Relaxed crystal structures

NaOsO2Cl2 (Amm2), relaxed in r2SCAN:
{"group": "Amm2", "cell": {"a": 3.743, "b": 3.735, "c": 15.555}, "sites": [["Na", "2a", 0, 0, 0], ["Os", "2b", 0.5, 0, 0.2789], ["O", "2a", 0, 0, 0.281], ["O", "2b", 0.5, 0, 0.781], ["Cl", "2b", 0.5, 0, 0.1275], ["Cl", "2b", 0.5, 0, 0.4365]]}

OsOCl2 (Immm), relaxed in r2SCAN:
{"group": "Immm", "cell": {"a": 3.698, "b": 3.593, "c": 11.645}, "sites": [["Os", "2a", 0, 0, 0], ["O", "2b", 0.5, 0, 0], ["Cl", "4j", 0, 0.5, 0.136]]}

Os2O5Cl2 (I4/mmm), relaxed in r2SCAN:
{"group": "I4/mmm", "cell": {"a": 3.717, "c": 22.032}, "sites": [["Os", "4e", 0, 0, 0.0852], ["O", "2a", 0, 0, 0], ["O", "8g", 0, 0.5, 0.0857], ["Cl", "4e", 0, 0, 0.1892]]}

OsO2Cl (P4/mmm), relaxed in r2SCAN:
{"group": "P4/mmm", "cell": {"a": 3.698, "c": 4.985}, "sites": [["Os", "1a", 0, 0, 0], ["O", "2f", 0, 0.5, 0], ["Cl", "1b", 0, 0, 0.5]]}

NaOs2O5Cl2 (I4/mmm), relaxed in r2SCAN:
{"group": "I4/mmm", "cell": {"a": 3.756, "c": 22.211}, "sites": [["Na", "2b", 0, 0, 0.5], ["Os", "4e", 0, 0, 0.0893], ["O", "2a", 0, 0, 0], ["O", "8g", 0, 0.5, 0.0867], ["Cl", "4e", 0, 0, 0.1915]]}

NaOs2O5Cl2 (Amm2), relaxed in r2SCAN:
{"group": "Amm2", "cell": {"a": 3.73, "b": 3.727, "c": 23.297}, "sites": [["Na", "2a", 0, 0, 0], ["Cl", "2b", 0.5, 0, 0.085], ["Os", "2b", 0.5, 0, 0.188], ["O", "2a", 0, 0, 0.1861], ["O", "2b", 0.5, 0, 0.6861], ["O", "2b", 0.5, 0, 0.2691], ["Os", "2b", 0.5, 0, 0.3488], ["O", "2a", 0, 0, 0.3525], ["O", "2b", 0.5, 0, 0.8528], ["Cl", "2b", 0.5, 0, 0.4557]]}

OsO2Cl (P4/mmm), relaxed in PBEsol:
{"group": "P4/mmm", "cell": {"a": 3.688, "c": 4.972}, "sites": [["Os", "1a", 0, 0, 0], ["O", "2f", 0, 0.5, 0], ["Cl", "1b", 0, 0, 0.5]]}

Os2O3Cl2 (Pmmm), relaxed in r2SCAN:
{"group": "Pmmm", "cell": {"a": 3.681, "b": 3.648, "c": 10.937}, "sites": [["Os", "1a", 0, 0, 0], ["Os", "1g", 0, 0.5, 0.5], ["O", "1b", 0.5, 0, 0], ["O", "1e", 0, 0.5, 0], ["O", "1h", 0.5, 0.5, 0.5], ["Cl", "2q", 0, 0, 0.3566]]}

TiOsO3Cl2 (Pmmm), no spin, relaxed in r2SCAN:
{"group": "Pmmm", "cell": {"a": 3.715, "b": 3.71, "c": 8.4}, "sites": [["Ti", "1a", 0, 0, 0], ["Os", "1g", 0, 0.5, 0.5], ["O", "1b", 0.5, 0, 0], ["O", "1e", 0, 0.5, 0], ["O", "1h", 0.5, 0.5, 0.5], ["Cl", "2q", 0, 0, 0.3181]]}

OsO2Cl (Cmcm), relaxed in r2SCAN:
{"group": "Cmcm", "cell": {"a": 3.681, "b": 19.538, "c": 3.846}, "sites": [["Os", "4c", 0, 0.0654, 0.25], ["O", "4c", 0, 0.9595, 0.25], ["O", "4c", 0, 0.5646, 0.25], ["Cl", "4c", 0, 0.1812, 0.25]]}

IrO2Cl (Cmcm), relaxed in r2SCAN:
{"group": "Cmcm", "cell": {"a": 3.674, "b": 19.06, "c": 3.908}, "sites": [["Ir", "4c", 0, 0.065, 0.25], ["O", "4c", 0, 0.9563, 0.25], ["O", "4c", 0, 0.563, 0.25], ["Cl", "4c", 0, 0.184, 0.25]]}

TiOCl (Pmmn), relaxed in r2SCAN:
{"group": "Pmmn", "origin": 1, "cell": {"a": 3.771, "b": 3.377, "c": 8.311}, "sites": [["Ti", "2b", 0, 0.5, 0.1161], ["O", "2a", 0, 0, 0.9451], ["Cl", "2a", 0, 0, 0.322]]}

ThOCl (P4/nmm), relaxed in r2SCAN:
{"group": "P4/nmm", "origin": 1, "cell": {"a": 3.933, "c": 7.118}, "sites": [["Th", "2c", 0, 0.5, 0.1955], ["O", "2a", 0, 0, 0], ["Cl", "2c", 0, 0.5, 0.6387]]}

LiOsO2Cl2 (I-4m2), relaxed in r2SCAN:
{"group": "I-4m2", "cell": {"a": 3.739, "c": 15.047}, "sites": [["Li", "2c", 0, 0.5, 0.25], ["Os", "2a", 0, 0, 0], ["O", "4f", 0, 0.5, 0.0004], ["Cl", "4e", 0, 0, 0.1593]]}

AgOsO2Cl2 (Amm2), relaxed in r2SCAN:
{"group": "Amm2", "cell": {"a": 3.735, "b": 3.722, "c": 15.509}, "sites": [["Ag", "2a", 0, 0, 0], ["Os", "2b", 0.5, 0, 0.2765], ["O", "2a", 0, 0, 0.2777], ["O", "2b", 0.5, 0, 0.7784], ["Cl", "2b", 0.5, 0, 0.1237], ["Cl", "2b", 0.5, 0, 0.4339]]}
